Relaxed structures: P42/mnm ZnF2(110) on Pa-3 MgSe2(110)

3 cells of ZnF2(110) on 1 of MgSe2(110), with [1-10] along [001]; the film is strained by −2.7% and −3.0% in the plane and +2.1% along its normal. The learned potential PET-MAD placed the film on the substrate, for up to three pairs of terminations. DFT then relaxed up to 6 Å on each side of the interface, with the rest of the substrate held and the rest of the film rigid, and the same atoms of each slab alone.

The interface (72 F, 16 Mg, 32 Se and 36 Zn atoms), relaxed in r2SCAN+rVV10:
156
Lattice="6.4411 0 0 0 9.1091 0 0 0 51.2" pbc="T T F"
Se 5.458 2.262 6.541
Se 5.722 5.902 7.479
Se 0.795 7.771 7.544
Mg 3.246 2.304 7.885
Mg 3.304 6.923 7.962
Se 0.571 2.331 8.366
Se 3.967 0.098 8.952
Mg 6.397 4.597 9.75
Mg 0.112 9.101 9.795
Se 2.466 5.49 9.918
Se 3.917 3.616 9.992
Se 2.553 9.108 10.891
Se 5.768 6.844 11.157
Se 5.755 1.307 12.149
Mg 3.22 2.277 12.149
Se 0.686 3.248 12.149
Mg 3.22 6.832 12.149
Se 0.686 6.832 13.12
Se 3.907 4.554 13.456
Mg 0 0 14.427
Se 2.534 0.97 14.427
Mg 0 4.554 14.427
Se 3.907 8.139 14.427
Se 2.534 4.554 15.397
Se 5.755 2.277 15.734
Mg 3.22 2.277 16.704
Se 5.755 5.862 16.704
Mg 3.22 6.832 16.704
Se 0.686 7.802 16.704
Se 0.686 2.277 17.674
Se 3.907 0 18.011
Mg 0 0.005 18.988
Se 3.916 3.569 18.956
Mg 6.438 4.558 18.952
Se 2.545 5.513 18.995
Se 2.547 9.105 19.964
Se 5.749 6.857 20.274
Se 0.743 3.175 21.154
Se 5.807 1.25 21.346
Mg 3.304 2.241 21.297
Mg 3.24 6.862 21.292
Se 0.719 6.937 22.189
Se 4.024 4.562 22.415
Mg 0.088 4.646 23.235
Se 3.714 8.031 23.739
Mg 6.382 9.088 23.729
Se 2.643 1.091 23.759
Se 2.49 4.254 24.144
F 6.194 1.373 25.118
F 6.175 4.54 25.113
F 0.07 7.754 25.194
Zn 3.023 1.51 26.251
Zn 3.128 7.624 26.271
F 4.397 6.1 26.371
F 4.33 2.979 26.467
Zn 6.255 2.997 26.484
Zn 3.106 4.567 26.506
Zn 6.334 6.101 26.491
F 4.359 0.05 26.602
F 1.738 3.002 26.614
F 1.822 6.143 26.557
Zn 6.301 0.003 26.741
F 1.811 9.079 26.652
F 6.25 4.562 27.784
F 6.272 1.575 27.89
F 6.232 7.525 27.889
F 3.102 1.541 28.463
F 3.149 4.566 28.482
F 3.167 7.562 28.451
Zn 3.105 0 29.753
Zn 3.104 3.02 29.828
F 1.157 3.055 29.836
Zn 6.316 4.556 29.84
F 1.154 6.065 29.812
Zn 3.101 6.092 29.839
F 1.153 9.1 29.8
F 5.051 0.007 29.857
Zn 6.331 1.528 29.901
F 5.048 3.044 29.866
F 5.044 6.059 29.894
Zn 6.312 7.582 29.9
F 3.095 1.519 31.19
F 3.095 4.556 31.19
F 3.095 7.592 31.19
F 6.312 1.52 31.873
F 6.312 4.556 31.873
F 6.312 7.593 31.873
F 4.366 0.005 33.224
Zn 6.313 0.003 33.223
Zn 3.092 1.519 33.223
F 1.818 3.031 33.22
F 4.366 3.042 33.224
Zn 6.313 3.04 33.223
Zn 3.092 4.555 33.223
F 1.818 6.067 33.22
F 4.366 6.078 33.224
Zn 6.313 6.076 33.223
Zn 3.092 7.591 33.223
F 1.818 9.103 33.22
F 6.315 1.519 34.573
F 6.315 4.556 34.573
F 6.315 7.592 34.573
F 3.092 1.52 35.255
F 3.092 4.556 35.255
F 3.092 7.593 35.255
F 1.146 0.005 36.606
Zn 3.092 0.003 36.605
Zn 6.313 1.519 36.605
F 1.146 3.042 36.606
Zn 3.092 3.04 36.605
F 5.039 3.031 36.603
Zn 6.313 4.555 36.605
F 1.146 6.078 36.606
Zn 3.092 6.076 36.605
F 5.039 6.067 36.603
Zn 6.313 7.591 36.605
F 5.039 9.103 36.603
F 3.095 1.519 37.955
F 3.095 4.556 37.955
F 3.095 7.592 37.955
F 6.312 1.52 38.638
F 6.312 4.556 38.638
F 6.312 7.593 38.638
F 1.84 0 39.867
Zn 6.335 0.002 39.938
F 1.84 3.036 39.867
Zn 6.335 3.038 39.938
F 1.84 6.072 39.867
Zn 6.335 6.074 39.938
Zn 3.091 1.518 40.046
Zn 3.091 4.555 40.046
Zn 3.091 7.591 40.046
F 4.387 -0.001 40.102
F 4.387 3.036 40.102
F 4.387 6.072 40.102
F 0.033 1.518 41.278
F 0.033 4.555 41.278
F 0.033 7.591 41.278
F 2.869 1.518 42.063
F 2.869 4.555 42.063
F 2.869 7.591 42.063
F 5.055 0.001 43.145
F 5.055 3.038 43.145
F 5.055 6.074 43.145
Zn 6.302 1.519 43.237
Zn 6.302 4.556 43.237
Zn 6.302 7.592 43.237
Zn 3.049 0.002 43.515
Zn 3.049 3.038 43.515
Zn 3.049 6.074 43.515
F 1.009 0 43.758
F 1.009 3.036 43.758
F 1.009 6.073 43.758
F 3.283 1.518 44.676
F 3.283 4.555 44.676
F 3.283 7.591 44.676

The strained slab of P42/mnm ZnF2(110) alone (72 F and 36 Zn atoms), relaxed in r2SCAN+rVV10:
108
Lattice="6.4411 0 0 0 9.1091 0 0 0 33.6" pbc="T T F"
F 0.047 1.521 7.043
F 0.045 4.558 7.043
F 0.048 7.594 7.043
F 4.222 0.003 7.961
F 4.223 3.039 7.96
F 4.222 6.077 7.961
Zn 6.262 0.003 8.201
Zn 6.263 3.04 8.201
Zn 6.262 6.076 8.201
Zn 3.072 1.521 8.487
Zn 3.074 4.558 8.487
Zn 3.071 7.594 8.487
F 1.824 0.004 8.563
F 1.824 3.04 8.561
F 1.824 6.075 8.562
F 6.073 1.522 9.65
F 6.072 4.558 9.65
F 6.073 7.594 9.65
F 3.241 1.522 10.437
F 3.241 4.558 10.437
F 3.24 7.594 10.437
F 1.159 0.004 11.612
F 1.159 3.04 11.611
F 1.159 6.076 11.611
Zn 6.302 1.522 11.667
Zn 6.302 4.558 11.667
Zn 6.302 7.594 11.667
Zn 3.105 0.004 11.781
F 5.052 0.003 11.84
Zn 3.105 3.04 11.781
F 5.052 3.04 11.84
Zn 3.105 6.076 11.781
F 5.052 6.076 11.84
F 3.083 1.522 13.077
F 3.083 4.558 13.077
F 3.083 7.594 13.077
F 6.3 1.522 13.76
F 6.3 4.559 13.76
F 6.3 7.595 13.76
F 4.354 0.008 15.111
Zn 6.301 0.005 15.11
Zn 3.08 1.521 15.11
F 1.807 3.033 15.107
F 4.354 3.044 15.111
Zn 6.301 3.042 15.11
Zn 3.08 4.557 15.11
F 1.807 6.069 15.107
F 4.354 6.08 15.111
Zn 6.301 6.078 15.11
Zn 3.08 7.594 15.11
F 1.807 9.106 15.107
F 6.303 1.522 16.46
F 6.303 4.558 16.46
F 6.303 7.594 16.46
F 3.08 1.522 17.142
F 3.08 4.559 17.142
F 3.08 7.595 17.142
F 1.134 0.008 18.493
Zn 3.08 0.005 18.492
Zn 6.301 1.521 18.492
F 1.134 3.044 18.493
Zn 3.08 3.042 18.492
F 5.027 3.033 18.489
Zn 6.301 4.557 18.492
F 1.134 6.08 18.493
Zn 3.08 6.078 18.492
F 5.027 6.069 18.489
Zn 6.301 7.594 18.492
F 5.027 9.106 18.489
F 3.083 1.522 19.842
F 3.083 4.558 19.842
F 3.083 7.594 19.842
F 6.3 1.522 20.525
F 6.3 4.559 20.525
F 6.3 7.595 20.525
F 1.829 0.002 21.754
Zn 6.323 0.004 21.825
F 1.829 3.038 21.754
Zn 6.323 3.04 21.825
F 1.829 6.075 21.754
Zn 6.323 6.077 21.825
Zn 3.079 1.521 21.933
Zn 3.079 4.557 21.933
Zn 3.079 7.593 21.933
F 4.376 0.002 21.989
F 4.376 3.038 21.989
F 4.376 6.074 21.989
F 0.021 1.521 23.165
F 0.021 4.557 23.165
F 0.021 7.593 23.165
F 2.857 1.521 23.95
F 2.857 4.557 23.95
F 2.857 7.593 23.95
F 5.043 0.004 25.032
F 5.043 3.04 25.032
F 5.043 6.076 25.032
Zn 6.29 1.522 25.124
Zn 6.29 4.558 25.124
Zn 6.29 7.594 25.124
Zn 3.037 0.004 25.402
Zn 3.037 3.041 25.402
Zn 3.037 6.077 25.402
F 0.997 0.002 25.645
F 0.997 3.039 25.645
F 0.997 6.075 25.645
F 3.271 1.52 26.563
F 3.271 4.557 26.563
F 3.271 7.593 26.563
